Relaxed structures: I41/amd Sn(110) on Cmcm V2B3(111)

3 cells of Sn(110) on 1 of V2B3(111), with [1-11] along [10-1]; the film is strained by +3.5% and −4.3% in the plane and +0.8% along its normal. The learned potential PET-MAD placed the film on the substrate, for up to three pairs of terminations. DFT then relaxed up to 6 Å on each side of the interface, with the rest of the substrate held and the rest of the film rigid, and the same atoms of each slab alone.

The interface (30 B, 18 Sn and 20 V atoms), relaxed in r2SCAN+rVV10:
68
Lattice="4.2346 0 0 -1.0771 9.2248 0 0 0 35.84" pbc="T T F"
B 0.35 1.733 6.898
V 2.385 2.532 7.139
B 0.339 3.371 7.101
B 3.466 0.675 7.597
B 2.45 8.228 7.645
V 0.264 9.149 7.828
B 3.487 4.262 8.086
V 1.365 4.86 8.332
B 1.356 7.185 8.417
V -0.763 6.541 8.517
B 2.498 1.451 8.975
V 0.366 2.308 9.119
B 2.494 3.181 9.173
B 0.364 7.985 9.702
V 2.477 8.856 9.846
B 1.438 0.477 9.921
B 1.439 3.981 10.316
V 3.56 4.656 10.384
V 1.44 6.278 10.564
B -0.68 6.946 10.649
B 0.407 1.22 11.077
V 2.53 2.067 11.176
B 0.406 2.933 11.269
B 2.527 7.75 11.813
V 0.41 8.607 11.912
B 3.604 0.238 12.011
B 3.605 3.746 12.415
V 1.496 4.405 12.494
V -0.626 6.03 12.662
B 1.484 6.694 12.742
B 2.573 0.972 13.179
V 0.454 1.83 13.285
B 2.571 2.688 13.373
B 0.45 7.504 13.913
V 2.558 8.368 14.009
B 0.437 9.221 14.124
B 1.529 3.485 14.536
V 3.662 4.17 14.586
V 1.529 5.779 14.759
B -0.608 6.473 14.854
V 2.641 1.583 15.326
B 0.508 0.719 15.368
B 0.522 2.419 15.551
V 0.494 8.086 16.038
B 2.623 7.282 16.178
B 2.587 8.97 16.23
B 3.673 3.252 16.564
V 1.594 3.903 16.706
V -0.53 5.508 16.794
B 1.577 6.124 16.9
Sn 2.26 0.915 18.052
Sn 0.348 7.171 18.741
Sn 3.743 3.841 18.896
Sn 0.105 1.199 20.217
Sn 2.462 7.417 20.738
Sn 1.66 4.446 20.959
Sn 2.657 2.086 22.747
Sn 0.527 8.339 22.798
Sn -0.42 5.179 22.929
Sn 3.871 0.009 24.842
Sn 0.689 3.084 24.842
Sn 1.741 6.159 24.842
Sn 2.807 3.071 27.026
Sn -0.375 6.146 27.026
Sn 0.677 9.221 27.026
Sn 0.171 1.539 29.005
Sn 1.223 4.614 29.005
Sn 2.276 7.689 29.005

The slab of Cmcm V2B3(111) alone (30 B and 20 V atoms), relaxed in r2SCAN+rVV10:
50
Lattice="4.2346 0 0 -1.0771 9.2248 0 0 0 23.04" pbc="T T F"
B 0.35 1.733 6.507
V 2.385 2.532 6.748
B 0.339 3.371 6.71
B 3.466 0.675 7.205
B 2.45 8.228 7.253
V 0.264 9.149 7.437
B 3.487 4.262 7.695
V 1.365 4.86 7.941
B 1.356 7.185 8.026
V -0.763 6.541 8.126
B 2.498 1.451 8.584
V 0.366 2.308 8.728
B 2.494 3.181 8.781
B 0.364 7.985 9.311
B 1.438 0.477 9.529
V 2.477 8.856 9.455
B 1.439 3.981 9.925
V 3.56 4.656 9.992
V 1.44 6.278 10.173
B -0.68 6.946 10.258
B 0.407 1.22 10.685
V 2.53 2.067 10.785
B 0.406 2.933 10.878
B 2.527 7.75 11.422
V 0.41 8.607 11.521
B 3.604 0.238 11.619
B 3.604 3.741 12.023
V 1.496 4.408 12.099
V -0.626 6.027 12.266
B 1.48 6.695 12.344
B 2.578 0.969 12.805
V 0.458 1.826 12.896
B 2.577 2.682 12.988
B 0.448 7.507 13.514
V 2.568 8.356 13.602
B 0.435 9.222 13.758
B 1.522 3.474 14.131
V 3.66 4.181 14.188
V 1.526 5.78 14.365
B -0.612 6.474 14.457
V 2.645 1.587 14.956
B 0.52 0.728 15.062
B 0.523 2.429 15.23
V 0.502 8.056 15.62
B 2.616 7.295 15.837
B 2.545 8.967 15.801
B 3.669 3.329 16.228
V 1.608 3.981 16.223
V -0.523 5.518 16.392
B 1.539 6.14 16.538

The strained slab of I41/amd Sn(110) alone (18 Sn atoms), relaxed in r2SCAN+rVV10:
18
Lattice="4.2346 0 0 -1.0771 9.2248 0 0 0 24" pbc="T T F"
Sn 2.388 0.525 6.804
Sn 3.441 3.601 6.806
Sn 0.258 6.675 6.806
Sn 0.406 1.561 8.735
Sn 1.459 4.636 8.737
Sn 2.51 7.71 8.735
Sn 2.61 1.9 10.959
Sn -0.571 4.976 10.96
Sn 0.481 8.051 10.959
Sn 3.909 0.006 12.992
Sn 0.727 3.081 12.992
Sn 1.78 6.156 12.992
Sn 2.845 3.068 15.177
Sn -0.337 6.143 15.177
Sn 0.716 9.218 15.177
Sn 0.209 1.537 17.155
Sn 1.262 4.612 17.155
Sn 2.314 7.687 17.155

The interface (30 B, 18 Sn and 20 V atoms), relaxed in r2SCAN+rVV10:
68
Lattice="4.2346 0 0 -1.0771 9.2248 0 0 0 35.84" pbc="T T F"
B 2.465 8.271 6.977
B 3.552 0.688 7.148
V 0.275 9.077 7.21
B 3.519 4.312 7.563
V 1.351 4.917 7.711
B 1.377 7.193 7.739
V -0.743 6.535 7.848
B 2.445 1.502 8.123
B 2.454 3.199 8.335
V 0.326 2.304 8.419
B 0.378 7.993 9.048
B 1.461 0.499 9.24
V 2.482 8.857 9.187
B 1.448 3.961 9.629
V 3.553 4.654 9.729
V 1.443 6.272 9.889
B -0.676 6.95 9.978
B 0.398 1.225 10.375
V 2.522 2.077 10.473
B 0.396 2.933 10.567
B 2.524 7.753 11.142
V 0.411 8.616 11.247
B 3.603 0.242 11.338
B 3.604 3.745 11.731
V 1.487 4.403 11.807
V -0.631 6.031 11.984
B 1.483 6.692 12.064
B 2.562 0.988 12.476
V 0.441 1.839 12.582
B 2.559 2.698 12.677
B 0.45 7.501 13.226
V 2.561 8.362 13.32
B 0.441 9.223 13.416
B 1.526 3.506 13.875
V 3.645 4.163 13.947
V 1.533 5.783 14.073
B -0.594 6.456 14.169
B 0.466 0.735 14.563
V 2.599 1.583 14.652
B 0.478 2.458 14.817
V 0.508 8.131 15.345
B 2.619 7.256 15.368
B 2.596 8.946 15.568
B 3.697 3.247 16.104
V 1.597 3.928 16.083
V -0.524 5.599 16.193
B 1.545 6.216 16.201
B 2.616 0.468 16.664
V 0.507 1.285 16.651
B 2.644 2.113 16.87
Sn -0.332 8.064 18.002
Sn 2.071 5.514 18.467
Sn 1.026 2.662 18.85
Sn 1.046 7.593 20.561
Sn 2.965 1.367 20.68
Sn -0.205 4.627 20.76
Sn 0.858 0.978 22.736
Sn 3.085 7.154 22.701
Sn 1.908 4.005 22.756
Sn 3.787 2.796 24.779
Sn 0.605 5.871 24.779
Sn 1.658 8.946 24.779
Sn 1.671 2.784 26.965
Sn 2.724 5.859 26.965
Sn -0.459 8.934 26.965
Sn 3.269 1.252 28.942
Sn 0.087 4.327 28.942
Sn 1.14 7.402 28.942

The slab of Cmcm V2B3(111) alone (30 B and 20 V atoms), relaxed in r2SCAN+rVV10:
50
Lattice="4.2346 0 0 -1.0771 9.2248 0 0 0 23.04" pbc="T T F"
B 2.465 8.271 6.593
B 3.552 0.688 6.764
V 0.275 9.077 6.825
B 3.519 4.312 7.179
V 1.351 4.917 7.327
B 1.377 7.193 7.354
V -0.743 6.535 7.463
B 2.445 1.502 7.739
V 0.326 2.304 8.035
B 2.454 3.199 7.951
B 0.378 7.993 8.664
V 2.482 8.857 8.802
B 1.461 0.499 8.856
B 1.448 3.961 9.245
V 3.553 4.654 9.344
V 1.443 6.272 9.505
B -0.676 6.95 9.594
B 0.398 1.225 9.991
V 2.522 2.077 10.089
B 0.396 2.933 10.183
B 2.524 7.753 10.758
V 0.411 8.616 10.863
B 3.603 0.242 10.954
B 3.604 3.745 11.346
V 1.487 4.403 11.422
V -0.633 6.034 11.606
B 1.479 6.698 11.686
B 2.558 0.978 12.091
V 0.444 1.826 12.196
B 2.56 2.688 12.277
B 0.453 7.509 12.869
V 2.57 8.364 12.964
B 0.449 9.217 13.066
B 1.523 3.491 13.44
V 3.644 4.172 13.541
V 1.528 5.787 13.692
B -0.604 6.483 13.802
B 0.451 0.723 14.204
V 2.596 1.595 14.25
B 0.464 2.46 14.392
V 0.512 8.134 15.04
B 2.623 7.246 15.111
B 2.627 8.932 15.356
V 1.571 3.915 15.579
V -0.515 5.523 15.724
B 3.696 3.272 15.752
B 1.549 6.133 15.866
V 0.546 1.374 16.228
B 2.592 0.537 16.306
B 2.61 2.177 16.469

The interface (30 B, 18 Sn and 20 V atoms), relaxed in r2SCAN+rVV10:
68
Lattice="4.2346 0 0 -1.0771 9.2248 0 0 0 35.84" pbc="T T F"
B 3.54 4.279 6.897
V 1.37 4.916 7.054
V 3.477 6.466 7.23
B 1.406 7.122 7.219
B 2.53 1.464 7.627
B 2.466 3.137 7.606
V 0.326 2.367 7.819
B 0.335 8.017 8.229
B 1.4 0.497 8.393
V 2.437 8.862 8.503
B 1.455 3.959 8.97
V 3.554 4.658 9.07
V 1.431 6.266 9.252
B -0.672 6.972 9.311
B 0.412 1.213 9.691
V 2.52 2.072 9.834
B 0.401 2.928 9.911
B 2.51 7.759 10.454
B 3.592 0.244 10.644
V 0.4 8.615 10.556
B 3.6 3.741 11.071
V 1.481 4.409 11.149
V -0.639 6.037 11.333
B 1.481 6.705 11.409
B 2.564 0.976 11.806
V 0.446 1.832 11.904
B 2.556 2.689 12.01
B 0.434 7.514 12.558
V 2.547 8.372 12.649
B 0.432 9.222 12.74
B 1.526 3.502 13.185
V 3.643 4.159 13.262
V 1.511 5.801 13.431
B -0.605 6.457 13.513
B 0.472 0.732 13.901
V 2.604 1.589 13.99
B 0.486 2.448 14.106
B 2.577 7.26 14.663
V 0.467 8.13 14.73
B 2.564 8.986 14.856
B 3.676 3.22 15.289
V 1.585 3.902 15.36
V -0.545 5.571 15.512
B 1.56 6.188 15.715
V 0.526 1.292 16.016
B 2.636 0.514 16.161
B 2.613 2.189 16.191
V 2.619 7.89 16.739
B 0.498 7.048 16.762
B 0.471 8.704 16.938
Sn -0.211 3.671 17.638
Sn 0.079 0.504 18.76
Sn 2.093 6.499 18.956
Sn 2.182 1.337 20.637
Sn 3.074 4.243 20.592
Sn 0.106 7.529 20.832
Sn 1.001 4.859 22.673
Sn 0.131 1.796 22.817
Sn 2.246 7.936 22.859
Sn 2.429 2.943 24.833
Sn 3.482 6.019 24.833
Sn 0.3 9.093 24.833
Sn 0.313 2.931 27.018
Sn 1.365 6.006 27.018
Sn 2.418 9.081 27.018
Sn 1.911 1.399 28.996
Sn 2.963 4.474 28.996
Sn -0.219 7.549 28.996

The slab of Cmcm V2B3(111) alone (30 B and 20 V atoms), relaxed in r2SCAN+rVV10:
50
Lattice="4.2346 0 0 -1.0771 9.2248 0 0 0 23.04" pbc="T T F"
B 3.54 4.279 6.505
V 1.37 4.916 6.662
V 3.477 6.466 6.839
B 1.406 7.122 6.827
B 2.53 1.464 7.236
B 2.466 3.137 7.215
V 0.326 2.367 7.427
B 0.335 8.017 7.838
B 1.4 0.497 8.002
V 2.437 8.862 8.111
B 1.455 3.959 8.578
V 3.554 4.658 8.679
V 1.431 6.266 8.86
B -0.672 6.972 8.92
B 0.412 1.213 9.3
V 2.52 2.072 9.442
B 0.401 2.928 9.52
B 2.51 7.759 10.063
V 0.4 8.615 10.165
B 3.592 0.244 10.253
B 3.6 3.741 10.679
V 1.481 4.409 10.757
V -0.639 6.037 10.942
B 1.481 6.705 11.017
B 2.564 0.976 11.414
V 0.446 1.832 11.513
B 2.558 2.686 11.617
B 0.437 7.517 12.162
B 1.51 0.002 12.349
V 2.553 8.374 12.271
B 1.52 3.487 12.781
V 3.64 4.163 12.874
V 1.519 5.788 13.041
B -0.602 6.469 13.113
B 0.479 0.74 13.522
V 2.612 1.591 13.596
B 0.479 2.458 13.746
B 2.575 7.255 14.268
V 0.469 8.126 14.327
B 2.566 8.991 14.478
V 1.597 3.908 14.923
B 3.72 3.258 15.049
V -0.544 5.575 15.098
B 1.58 6.146 15.399
V 0.561 1.279 15.623
B 2.629 2.203 15.792
B 2.682 0.539 15.913
V 2.656 7.891 16.295
B 0.498 7.051 16.355
B 0.488 8.684 16.554
